Relaxed structures: I-42d ZnSnSb2(100) on Fm-3m CaSe(100)

2 cells of ZnSnSb2(100) on 9 of CaSe(100), with [001] along [011]; the film is strained by −0.1% and −0.4% in the plane and +0.4% along its normal. The learned potential PET-MAD placed the film on the substrate, for up to three pairs of terminations. DFT then relaxed up to 6 Å on each side of the interface, with the rest of the substrate held and the rest of the film rigid, and the same atoms of each slab alone.

The interface (63 Ca, 56 Sb, 63 Se, 28 Sn and 28 Zn atoms), relaxed in r2SCAN+rVV10:
238
Lattice="12.5591 0 0 0 12.5591 0 0 0 57.6" pbc="T T F"
Se 2.094 2.092 7.237
Se 6.28 2.092 7.237
Se 10.466 2.092 7.237
Se 2.094 6.279 7.237
Se 6.28 6.279 7.237
Se 10.466 6.279 7.237
Se 2.094 10.465 7.237
Se 6.28 10.465 7.237
Se 10.466 10.465 7.237
Ca 0.001 -0.001 7.35
Ca 4.187 -0.001 7.35
Ca 8.373 -0.001 7.35
Ca 0.001 4.185 7.35
Ca 4.187 4.185 7.35
Ca 8.373 4.185 7.35
Ca 0.001 8.372 7.35
Ca 4.187 8.372 7.35
Ca 8.373 8.372 7.35
Se 4.185 -0.001 10.244
Se 8.371 -0.001 10.244
Se 12.557 -0.001 10.244
Ca 2.094 2.093 10.203
Ca 6.28 2.093 10.203
Ca 10.466 2.093 10.203
Se 4.185 4.186 10.244
Se 8.371 4.186 10.244
Se 12.557 4.186 10.244
Ca 2.094 6.279 10.203
Ca 6.28 6.279 10.203
Ca 10.466 6.279 10.203
Se 4.185 8.372 10.244
Se 8.371 8.372 10.244
Se 12.557 8.372 10.244
Ca 2.094 10.466 10.203
Ca 6.28 10.466 10.203
Ca 10.466 10.466 10.203
Ca 0 0 13.182
Ca 4.186 0 13.182
Ca 8.373 0 13.182
Se 2.093 2.093 13.182
Se 6.279 2.093 13.182
Se 10.466 2.093 13.182
Ca 0 4.186 13.182
Ca 4.186 4.186 13.182
Ca 8.373 4.186 13.182
Se 2.093 6.279 13.182
Se 6.279 6.279 13.182
Se 10.466 6.279 13.182
Ca 0 8.373 13.182
Ca 4.186 8.373 13.182
Ca 8.373 8.373 13.182
Se 2.093 10.466 13.182
Se 6.279 10.466 13.182
Se 10.466 10.466 13.182
Se 0 0 16.142
Se 4.186 0 16.142
Se 8.373 0 16.142
Ca 2.093 2.093 16.142
Ca 6.279 2.093 16.142
Ca 10.466 2.093 16.142
Se 0 4.186 16.142
Se 4.186 4.186 16.142
Se 8.373 4.186 16.142
Ca 2.093 6.279 16.142
Ca 6.279 6.279 16.142
Ca 10.466 6.279 16.142
Se 0 8.373 16.142
Se 4.186 8.373 16.142
Se 8.373 8.373 16.142
Ca 2.093 10.466 16.142
Ca 6.279 10.466 16.142
Ca 10.466 10.466 16.142
Ca 0 0 19.102
Ca 4.186 0 19.102
Ca 8.373 0 19.102
Se 2.093 2.093 19.102
Se 6.279 2.093 19.102
Se 10.466 2.093 19.102
Ca 0 4.186 19.102
Ca 4.186 4.186 19.102
Ca 8.373 4.186 19.102
Se 2.093 6.279 19.102
Se 6.279 6.279 19.102
Se 10.466 6.279 19.102
Ca 0 8.373 19.102
Ca 4.186 8.373 19.102
Ca 8.373 8.373 19.102
Se 2.093 10.466 19.102
Se 6.279 10.466 19.102
Se 10.466 10.466 19.102
Se 4.203 4.192 22.041
Se 12.552 4.184 22.032
Ca 2.093 6.28 22.01
Se 4.192 8.381 22.035
Se 12.547 8.373 22.045
Se 8.37 0.002 22.062
Se 12.557 0.01 22.064
Ca 2.106 2.096 22.056
Ca 6.274 2.094 22.09
Ca 10.464 2.091 22.078
Se 8.368 4.188 22.057
Ca 6.28 6.282 22.08
Ca 10.465 6.282 22.079
Se 8.373 8.377 22.061
Ca 2.079 10.47 22.059
Ca 6.282 10.471 22.082
Ca 10.474 10.472 22.093
Se 4.191 12.553 22.057
Ca 8.364 4.189 24.942
Ca 12.553 4.176 24.898
Se 2.094 6.282 24.9
Ca 4.192 8.384 24.899
Ca 8.381 8.378 24.947
Ca 0.001 0.033 24.989
Ca 8.372 0.003 24.951
Se 2.137 2.13 24.992
Ca 4.197 4.2 24.952
Ca 12.539 8.367 24.966
Se 2.062 10.44 25.015
Ca 4.186 12.547 24.965
Se 6.281 2.093 25.118
Se 10.456 2.11 25.079
Se 6.277 6.297 25.107
Se 10.459 6.264 25.09
Se 6.279 10.459 25.104
Se 10.461 10.478 25.109
Sb 3.003 5.476 28.118
Sb 0.802 7.458 28.15
Sb 0.739 1.109 28.236
Sb 3 11.826 28.18
Sn 1.909 3.25 29.785
Sn 5.056 6.777 29.808
Sn 1.929 9.539 29.776
Sn 5.05 0.517 29.871
Zn 11.666 6.67 29.976
Zn 11.629 0.361 30.072
Zn 7.038 2.338 30.212
Zn 7.048 8.639 30.189
Sb 9.46 7.768 31.019
Sb 9.446 1.489 31.053
Sb 6.218 4.6 31.265
Sb 6.206 10.874 31.288
Sb 0.064 4.712 31.359
Sb 0.093 10.969 31.391
Sb 3.233 1.632 31.704
Sb 3.256 7.897 31.664
Sn 10.986 3.05 32.913
Zn 1.618 6.226 32.89
Sn 7.94 6.182 32.873
Sn 10.982 9.313 32.912
Zn 1.623 12.502 32.909
Sn 7.931 12.455 32.888
Zn 4.83 3.192 32.987
Zn 4.818 9.451 32.992
Sb 3.217 4.677 34.332
Sb 3.217 10.956 34.332
Sb 0.077 1.361 34.499
Sb 6.358 1.707 34.499
Sb 0.077 7.64 34.499
Sb 6.358 7.987 34.499
Sb 9.499 4.673 34.664
Sb 9.499 10.953 34.664
Sn 1.646 3.105 36.073
Zn 7.931 3.107 36.072
Sn 4.791 6.245 36.074
Zn 11.062 6.243 36.076
Sn 1.646 9.384 36.073
Zn 7.931 9.387 36.072
Sn 4.791 12.525 36.074
Zn 11.062 12.522 36.076
Sb 9.497 1.537 37.487
Sb 9.497 7.816 37.487
Sb 6.357 4.5 37.654
Sb 0.078 4.847 37.654
Sb 6.357 10.78 37.654
Sb 0.078 11.127 37.654
Sb 3.22 1.534 37.819
Sb 3.22 7.813 37.819
Zn 4.782 3.103 39.232
Sn 11.071 3.105 39.23
Zn 1.651 6.247 39.227
Sn 7.925 6.245 39.228
Zn 4.782 9.382 39.232
Sn 11.071 9.385 39.23
Zn 1.651 12.526 39.227
Sn 7.925 12.524 39.228
Sb 3.217 4.677 40.642
Sb 3.217 10.956 40.642
Sb 0.077 1.361 40.809
Sb 6.358 1.707 40.809
Sb 0.077 7.64 40.809
Sb 6.358 7.987 40.809
Sb 9.499 4.673 40.974
Sb 9.499 10.953 40.974
Sn 1.646 3.105 42.383
Zn 7.931 3.107 42.382
Sn 4.791 6.245 42.385
Zn 11.062 6.243 42.387
Sn 1.646 9.384 42.383
Zn 7.931 9.387 42.382
Sn 4.791 12.525 42.385
Zn 11.062 12.522 42.387
Sb 9.497 1.537 43.797
Sb 9.497 7.816 43.797
Sb 6.357 4.5 43.965
Sb 0.078 4.847 43.964
Sb 6.357 10.78 43.965
Sb 0.078 11.127 43.964
Sb 3.22 1.534 44.13
Sb 3.22 7.813 44.13
Zn 4.811 3.046 45.475
Zn 4.811 9.325 45.475
Zn 1.61 0 45.552
Sn 7.938 0.026 45.591
Sn 10.995 3.155 45.554
Zn 1.61 6.279 45.552
Sn 7.938 6.305 45.591
Sn 10.995 9.434 45.554
Sb 3.223 4.591 46.767
Sb 3.223 10.871 46.767
Sb 0.075 1.496 47.1
Sb 0.075 7.776 47.1
Sb 6.207 1.618 47.18
Sb 6.207 7.897 47.18
Sb 9.486 4.732 47.424
Sb 9.486 11.011 47.424
Zn 7.048 3.89 48.232
Zn 7.048 10.169 48.232
Zn 11.712 5.813 48.516
Zn 11.712 12.092 48.516
Sn 5.015 5.711 48.613
Sn 5.015 11.991 48.613
Sn 1.92 2.959 48.679
Sn 1.92 9.239 48.679
Sb 2.992 0.74 50.323
Sb 2.992 7.019 50.323
Sb 0.847 5.039 50.353
Sb 0.847 11.319 50.353

The strained slab of I-42d ZnSnSb2(100) alone (56 Sb, 28 Sn and 28 Zn atoms), relaxed in r2SCAN+rVV10:
112
Lattice="12.5591 0 0 0 12.5591 0 0 0 35.84" pbc="T T F"
Sb 0.838 1.18 6.811
Sb 2.978 5.494 6.847
Sb 0.837 7.46 6.811
Sb 2.978 11.773 6.847
Sn 5.021 0.492 8.542
Sn 1.909 3.264 8.488
Sn 5.02 6.772 8.542
Sn 1.909 9.543 8.488
Zn 11.706 0.413 8.654
Zn 11.706 6.693 8.654
Zn 7.044 2.327 8.915
Zn 7.043 8.607 8.915
Sb 9.475 1.484 9.717
Sb 9.475 7.764 9.717
Sb 6.214 4.593 9.969
Sb 6.214 10.873 9.97
Sb 0.071 4.73 10.06
Sb 0.071 11.009 10.06
Sb 3.238 1.634 10.384
Sb 3.237 7.914 10.384
Sn 10.987 3.057 11.598
Zn 1.618 6.228 11.594
Sn 7.943 6.186 11.567
Sn 10.987 9.337 11.598
Zn 1.618 12.508 11.594
Sn 7.943 12.465 11.568
Zn 4.826 3.186 11.684
Zn 4.826 9.465 11.684
Sb 3.225 4.69 13.023
Sb 3.225 10.97 13.023
Sb 0.085 1.374 13.19
Sb 6.365 1.721 13.19
Sb 0.085 7.653 13.19
Sb 6.365 8 13.19
Sb 9.506 4.687 13.355
Sb 9.506 10.966 13.355
Sn 1.653 3.118 14.764
Zn 7.938 3.12 14.762
Sn 4.798 6.258 14.765
Zn 11.069 6.256 14.767
Sn 1.653 9.398 14.764
Zn 7.938 9.4 14.762
Sn 4.798 12.538 14.765
Zn 11.069 12.536 14.767
Sb 9.504 1.55 16.178
Sb 9.504 7.83 16.178
Sb 6.364 4.514 16.345
Sb 0.086 4.861 16.345
Sb 6.364 10.793 16.345
Sb 0.086 11.14 16.345
Sb 3.227 1.547 16.51
Sb 3.227 7.827 16.51
Zn 4.789 3.116 17.922
Sn 11.078 3.119 17.92
Zn 1.659 6.26 17.918
Sn 7.932 6.258 17.919
Zn 4.789 9.396 17.922
Sn 11.078 9.398 17.92
Zn 1.659 12.54 17.918
Sn 7.932 12.537 17.919
Sb 3.225 4.69 19.333
Sb 3.225 10.97 19.333
Sb 0.085 1.374 19.5
Sb 6.365 1.721 19.5
Sb 0.085 7.653 19.5
Sb 6.365 8 19.5
Sb 9.506 4.687 19.665
Sb 9.506 10.966 19.665
Sn 1.653 3.118 21.074
Zn 7.938 3.12 21.073
Sn 4.798 6.258 21.076
Zn 11.069 6.256 21.078
Sn 1.653 9.398 21.074
Zn 7.938 9.4 21.073
Sn 4.798 12.538 21.076
Zn 11.069 12.536 21.078
Sb 9.504 1.55 22.488
Sb 9.504 7.83 22.488
Sb 6.364 4.514 22.656
Sb 0.086 4.861 22.655
Sb 6.364 10.793 22.656
Sb 0.086 11.14 22.655
Sb 3.227 1.547 22.821
Sb 3.227 7.827 22.821
Zn 1.617 0.013 24.242
Zn 4.818 3.059 24.166
Sn 11.002 3.168 24.245
Zn 1.617 6.293 24.242
Zn 4.818 9.339 24.166
Sn 11.002 9.448 24.245
Sn 7.945 0.039 24.282
Sn 7.945 6.319 24.282
Sb 3.23 4.605 25.458
Sb 3.23 10.884 25.458
Sb 0.082 1.51 25.791
Sb 0.082 7.789 25.791
Sb 6.214 1.631 25.871
Sb 6.214 7.911 25.871
Sb 9.494 4.745 26.115
Sb 9.494 11.025 26.115
Zn 7.055 3.903 26.923
Zn 7.055 10.183 26.923
Zn 11.719 5.826 27.207
Zn 11.719 12.106 27.207
Sn 5.022 5.725 27.304
Sn 5.022 12.004 27.304
Sn 1.927 2.973 27.37
Sn 1.927 9.252 27.37
Sb 2.999 0.753 29.014
Sb 0.854 5.053 29.044
Sb 2.999 7.033 29.014
Sb 0.854 11.332 29.044
